Relaxed structures from a DFT study of the C11b WSi2(110) / 7.1 N atoms per nm² / C11b WSi2(110) junction

They can include metastable forms and reference structures, such as a clean host or a free molecule. Learned potentials proposed many of the starting structures, and made any amorphous part.

One of the parted halves (2 N, 32 Si and 16 W atoms), relaxed in r2SCAN with the first 24 atoms held:
50
Lattice="9.0292 0 0 4.4599 7.8509 0 0 0 35" pbc="T T F"
Si 1.114 0.648 6.5
Si 5.629 0.648 6.5
W 3.372 1.963 6.5
W 7.887 1.963 6.5
Si 5.631 3.277 6.5
Si 10.145 3.277 6.5
Si 3.344 4.574 6.5
Si 7.858 4.574 6.5
W 5.602 5.888 6.5
W 10.117 5.888 6.5
Si 7.861 7.203 6.5
Si 12.375 7.203 6.5
W 0 0 8.771
W 4.515 0 8.771
Si 2.258 1.314 8.771
Si 6.773 1.314 8.771
Si 4.486 2.611 8.771
Si 9.001 2.611 8.771
W 2.23 3.925 8.771
W 6.745 3.925 8.771
Si 4.488 5.24 8.771
Si 9.003 5.24 8.771
Si 6.716 6.536 8.771
Si 11.231 6.536 8.771
Si 1.14 0.649 11.032
Si 5.659 0.643 11.043
W 3.377 1.959 10.994
W 7.886 1.956 11.019
Si 10.115 3.246 11.009
Si 7.863 4.578 11.049
W 5.6 5.889 11.015
W 10.134 5.865 11.049
Si 7.876 7.2 11.049
Si 5.619 3.271 11.052
Si 3.351 4.555 11.061
Si 12.382 7.188 11.096
W 4.589 0.017 13.189
W 9.082 0.113 13.226
W 2.203 3.813 13.215
W 6.654 4.05 13.173
Si 2.383 1.273 13.307
Si 4.469 2.611 13.349
Si 6.754 6.619 13.321
Si 8.907 2.829 13.427
Si 8.944 5.33 13.369
Si 11.204 6.582 13.405
Si 6.695 1.5 13.452
Si 4.647 5.475 13.67
N 12.018 5.277 14.305
N 8.271 1.415 14.429

One of the parted halves (1 N, 32 Si and 16 W atoms), relaxed in r2SCAN with the first 24 atoms held:
49
Lattice="9.0292 0 0 4.4599 7.8509 0 0 0 35" pbc="T T F"
Si 1.114 0.648 6.5
Si 5.629 0.648 6.5
W 3.372 1.963 6.5
W 7.887 1.963 6.5
Si 5.631 3.277 6.5
Si 10.145 3.277 6.5
Si 3.344 4.574 6.5
Si 7.858 4.574 6.5
W 5.602 5.888 6.5
W 10.117 5.888 6.5
Si 7.861 7.203 6.5
Si 12.375 7.203 6.5
W 0 0 8.771
W 4.515 0 8.771
Si 2.258 1.314 8.771
Si 6.773 1.314 8.771
Si 4.486 2.611 8.771
Si 9.001 2.611 8.771
W 2.23 3.925 8.771
W 6.745 3.925 8.771
Si 4.488 5.24 8.771
Si 9.003 5.24 8.771
Si 6.716 6.536 8.771
Si 11.231 6.536 8.771
W 3.364 1.967 11.003
W 7.896 1.959 11.002
W 5.6 5.88 11.028
W 10.12 5.896 11.028
Si 1.123 0.648 11.063
Si 5.623 0.661 11.051
Si 5.637 3.265 11.051
Si 10.136 3.277 11.063
Si 3.354 4.567 11.053
Si 7.873 4.58 11.057
Si 7.846 7.196 11.057
Si 12.365 7.209 11.054
W 4.454 0.032 13.182
W 6.805 3.893 13.182
W 2.262 3.955 13.195
W 13.458 7.822 13.195
Si 6.788 1.345 13.343
Si 2.234 1.359 13.321
Si 4.473 2.578 13.343
Si 9.026 2.566 13.321
Si 4.679 5.081 13.33
Si 11.038 6.69 13.332
Si 9.005 5.265 13.406
Si 6.714 6.51 13.408
N 3.346 5.89 14.1

One of the parted halves (4 N, 46 Si and 23 W atoms), relaxed in r2SCAN with the first 24 atoms held:
73
Lattice="9.0292 0 0 4.4599 7.8509 0 0 0 35" pbc="T T F"
Si 0.997 0.817 24.721
Si 5.512 0.817 24.721
W 3.256 2.131 24.721
W 7.77 2.131 24.721
Si 5.514 3.446 24.721
Si 10.029 3.446 24.721
Si 3.227 4.742 24.721
Si 7.742 4.742 24.721
W 5.486 6.057 24.721
W 10 6.057 24.721
Si 7.744 7.371 24.721
Si 12.259 7.371 24.721
W 4.398 0.168 26.992
W 8.913 0.168 26.992
Si 2.142 1.483 26.992
Si 6.656 1.483 26.992
Si 4.37 2.78 26.992
Si 8.884 2.78 26.992
W 6.628 4.094 26.992
W 11.143 4.094 26.992
Si 4.372 5.408 26.992
Si 8.886 5.408 26.992
Si 6.599 6.705 26.992
Si 11.114 6.705 26.992
N 10.806 6.961 14.274
N 1.569 2.059 14.886
N 5.299 2.113 15.084
Si 12.216 7.238 15.214
Si 0.702 0.766 15.562
Si 10.39 3.606 15.556
Si 7.596 4.89 15.595
W 9.986 6.009 15.596
Si 3.469 4.655 15.714
W 5.423 6.195 15.744
Si 7.718 7.331 15.654
W 3.619 2.021 15.753
N 7.904 1.061 15.858
Si 6.662 2.326 16.126
Si 11.066 6.785 17.832
W 4.31 0.136 17.929
W 8.944 0.194 17.922
W 6.68 4.126 17.93
W 11.136 4.07 17.936
Si 4.36 5.412 17.899
Si 6.585 6.722 17.898
Si 2.106 1.496 17.976
Si 4.471 2.779 17.99
Si 8.87 5.397 17.954
Si 8.853 2.787 18.084
Si 5.54 0.818 20.089
Si 12.229 7.407 20.124
Si 0.991 0.814 20.176
W 3.257 2.149 20.193
Si 5.545 3.419 20.165
Si 10.024 3.445 20.212
Si 7.743 4.75 20.179
Si 3.241 4.76 20.184
W 10.01 6.046 20.211
W 5.476 6.057 20.194
Si 7.748 7.371 20.164
W 7.778 2.143 20.255
Si 4.38 2.781 22.444
Si 8.883 2.779 22.446
Si 4.368 5.407 22.443
Si 8.885 5.41 22.45
Si 6.603 6.708 22.449
Si 11.121 6.711 22.438
W 4.398 0.174 22.454
W 8.914 0.161 22.463
Si 2.139 1.478 22.457
Si 6.645 1.475 22.461
W 6.626 4.101 22.47
W 11.149 4.091 22.471

One of the parted halves (32 Si and 16 W atoms), relaxed in r2SCAN with the first 24 atoms held:
48
Lattice="9.0292 0 0 4.4599 7.8509 0 0 0 35" pbc="T T F"
Si 1.114 0.648 6.5
Si 5.629 0.648 6.5
W 3.372 1.963 6.5
W 7.887 1.963 6.5
Si 5.631 3.277 6.5
Si 10.145 3.277 6.5
Si 3.344 4.574 6.5
Si 7.858 4.574 6.5
W 5.602 5.888 6.5
W 10.117 5.888 6.5
Si 7.861 7.203 6.5
Si 12.375 7.203 6.5
W 0 0 8.771
W 4.515 0 8.771
Si 2.258 1.314 8.771
Si 6.773 1.314 8.771
Si 4.486 2.611 8.771
Si 9.001 2.611 8.771
W 2.23 3.925 8.771
W 6.745 3.925 8.771
Si 4.488 5.24 8.771
Si 9.003 5.24 8.771
Si 6.716 6.536 8.771
Si 11.231 6.536 8.771
W 3.373 1.962 11.013
W 7.888 1.961 11.012
W 5.603 5.888 11.012
W 10.118 5.887 11.013
Si 1.12 0.65 11.06
Si 5.634 0.651 11.06
Si 5.627 3.274 11.06
Si 10.141 3.274 11.06
Si 3.349 4.576 11.06
Si 7.863 4.575 11.06
Si 7.857 7.2 11.06
Si 12.371 7.199 11.06
W 2.232 3.924 13.185
W 6.746 3.924 13.185
W 4.461 7.849 13.185
W 8.976 7.85 13.185
Si 2.287 1.329 13.353
Si 6.802 1.329 13.353
Si 4.46 2.594 13.353
Si 8.974 2.593 13.353
Si 4.517 5.254 13.352
Si 9.032 5.255 13.354
Si 6.69 6.519 13.353
Si 11.205 6.519 13.353

One of the parted halves (5 N, 46 Si and 23 W atoms), relaxed in r2SCAN with the first 24 atoms held:
74
Lattice="9.0292 0 0 4.4599 7.8509 0 0 0 35" pbc="T T F"
Si 0.997 0.817 24.721
Si 5.512 0.817 24.721
W 3.256 2.131 24.721
W 7.77 2.131 24.721
Si 5.514 3.446 24.721
Si 10.029 3.446 24.721
Si 3.227 4.742 24.721
Si 7.742 4.742 24.721
W 5.486 6.057 24.721
W 10 6.057 24.721
Si 7.744 7.371 24.721
Si 12.259 7.371 24.721
W 4.398 0.168 26.992
W 8.913 0.168 26.992
Si 2.142 1.483 26.992
Si 6.656 1.483 26.992
Si 4.37 2.78 26.992
Si 8.884 2.78 26.992
W 6.628 4.094 26.992
W 11.143 4.094 26.992
Si 4.372 5.408 26.992
Si 8.886 5.408 26.992
Si 6.599 6.705 26.992
Si 11.114 6.705 26.992
Si 7.136 5.299 14.265
N 8.578 6.305 14.493
N 1.486 2.082 14.904
N 5.187 2.056 15.038
Si 0.59 0.772 15.513
Si 10.294 3.617 15.615
Si 3.302 4.742 15.623
Si 7.626 7.432 15.579
W 3.527 2.071 15.744
N 6.789 4.248 15.664
W 9.993 6.012 15.732
Si 12.097 7.234 15.691
N 7.841 1.18 15.826
W 5.382 6.159 15.758
Si 6.568 2.516 15.97
W 4.307 0.144 17.908
W 8.922 0.189 17.931
W 6.653 4.176 17.887
Si 4.329 5.382 17.927
Si 8.9 5.403 17.924
Si 6.589 6.747 17.889
Si 2.098 1.503 17.987
Si 4.497 2.745 17.969
Si 8.817 2.796 18.034
W 11.156 4.068 17.955
Si 11.093 6.781 17.972
Si 5.539 0.831 20.079
Si 7.749 7.374 20.148
Si 12.234 7.412 20.148
Si 0.995 0.813 20.195
W 3.257 2.146 20.192
W 7.779 2.149 20.245
Si 5.539 3.423 20.154
Si 10.018 3.437 20.195
Si 3.241 4.749 20.204
Si 7.744 4.752 20.174
W 10.004 6.041 20.203
W 5.484 6.055 20.191
W 4.399 0.171 22.447
Si 4.381 2.782 22.449
Si 8.882 2.783 22.441
Si 4.371 5.408 22.446
Si 6.608 6.707 22.444
Si 11.121 6.712 22.447
W 8.916 0.164 22.463
Si 2.141 1.479 22.46
Si 6.644 1.478 22.458
W 6.627 4.1 22.469
W 11.147 4.095 22.468
Si 8.882 5.408 22.459

One of the parted halves (2 N, 32 Si and 16 W atoms), relaxed in r2SCAN with the first 24 atoms held:
50
Lattice="9.0292 0 0 4.4599 7.8509 0 0 0 35" pbc="T T F"
Si 1.114 0.648 6.5
Si 5.629 0.648 6.5
W 3.372 1.963 6.5
W 7.887 1.963 6.5
Si 5.631 3.277 6.5
Si 10.145 3.277 6.5
Si 3.344 4.574 6.5
Si 7.858 4.574 6.5
W 5.602 5.888 6.5
W 10.117 5.888 6.5
Si 7.861 7.203 6.5
Si 12.375 7.203 6.5
W 0 0 8.771
W 4.515 0 8.771
Si 2.258 1.314 8.771
Si 6.773 1.314 8.771
Si 4.486 2.611 8.771
Si 9.001 2.611 8.771
W 2.23 3.925 8.771
W 6.745 3.925 8.771
Si 4.488 5.24 8.771
Si 9.003 5.24 8.771
Si 6.716 6.536 8.771
Si 11.231 6.536 8.771
Si 1.137 0.673 11.014
Si 5.635 0.659 11.049
W 3.376 1.964 10.988
W 7.873 1.979 11.028
Si 10.114 3.268 11.038
W 5.591 5.903 11.027
W 10.121 5.89 11.023
Si 12.357 7.213 11.044
Si 5.602 3.285 11.058
Si 3.336 4.579 11.085
Si 7.856 4.584 11.071
Si 7.859 7.203 11.058
W 11.166 3.84 13.166
W 4.477 7.8 13.172
W 9.013 7.829 13.196
Si 2.281 1.24 13.304
Si 4.383 2.529 13.333
W 6.702 3.958 13.267
Si 8.972 5.258 13.317
Si 6.746 6.524 13.349
Si 6.814 1.266 13.401
Si 4.465 5.01 13.426
Si 9.124 2.428 13.557
Si 11.101 6.394 13.555
N 3.728 6.363 14.311
N 7.562 2.643 14.425

One of the parted halves (3 N, 46 Si and 23 W atoms), relaxed in r2SCAN with the first 24 atoms held:
72
Lattice="9.0292 0 0 4.4599 7.8509 0 0 0 35" pbc="T T F"
Si 0.997 0.817 24.721
Si 5.512 0.817 24.721
W 3.256 2.131 24.721
W 7.77 2.131 24.721
Si 5.514 3.446 24.721
Si 10.029 3.446 24.721
Si 3.227 4.742 24.721
Si 7.742 4.742 24.721
W 5.486 6.057 24.721
W 10 6.057 24.721
Si 7.744 7.371 24.721
Si 12.259 7.371 24.721
W 4.398 0.168 26.992
W 8.913 0.168 26.992
Si 2.142 1.483 26.992
Si 6.656 1.483 26.992
Si 4.37 2.78 26.992
Si 8.884 2.78 26.992
W 6.628 4.094 26.992
W 11.143 4.094 26.992
Si 4.372 5.408 26.992
Si 8.886 5.408 26.992
Si 6.599 6.705 26.992
Si 11.114 6.705 26.992
N 1.558 2.036 14.915
N 5.292 2.187 15.084
Si 0.614 0.742 15.49
Si 12.028 7.225 15.522
Si 10.348 3.579 15.572
Si 3.365 4.717 15.614
Si 7.784 7.355 15.553
Si 7.607 4.958 15.669
W 9.948 5.904 15.723
W 5.394 6.211 15.736
W 3.62 2.017 15.764
N 7.873 1.121 15.902
Si 6.593 2.336 16.198
W 4.291 0.167 17.929
W 8.918 0.19 17.914
W 6.665 4.132 17.95
W 11.152 4.061 17.941
Si 4.359 5.392 17.871
Si 8.874 5.417 17.902
Si 6.582 6.735 17.882
Si 11.045 6.785 17.879
Si 2.094 1.503 17.985
Si 4.447 2.8 17.999
Si 8.846 2.798 18.081
Si 5.539 0.823 20.082
Si 12.23 7.405 20.119
Si 0.99 0.81 20.185
W 3.254 2.15 20.199
Si 5.543 3.421 20.169
Si 10.023 3.445 20.207
Si 3.241 4.761 20.181
Si 7.746 4.755 20.179
W 10.007 6.044 20.203
W 5.478 6.059 20.197
Si 7.747 7.374 20.157
W 7.78 2.144 20.258
Si 4.38 2.782 22.447
Si 8.885 2.78 22.446
Si 4.368 5.408 22.443
Si 6.605 6.708 22.442
Si 11.121 6.713 22.435
W 4.399 0.172 22.452
W 8.915 0.163 22.464
Si 2.138 1.477 22.458
Si 6.644 1.474 22.459
W 6.627 4.101 22.47
W 11.148 4.094 22.469
Si 8.883 5.41 22.454
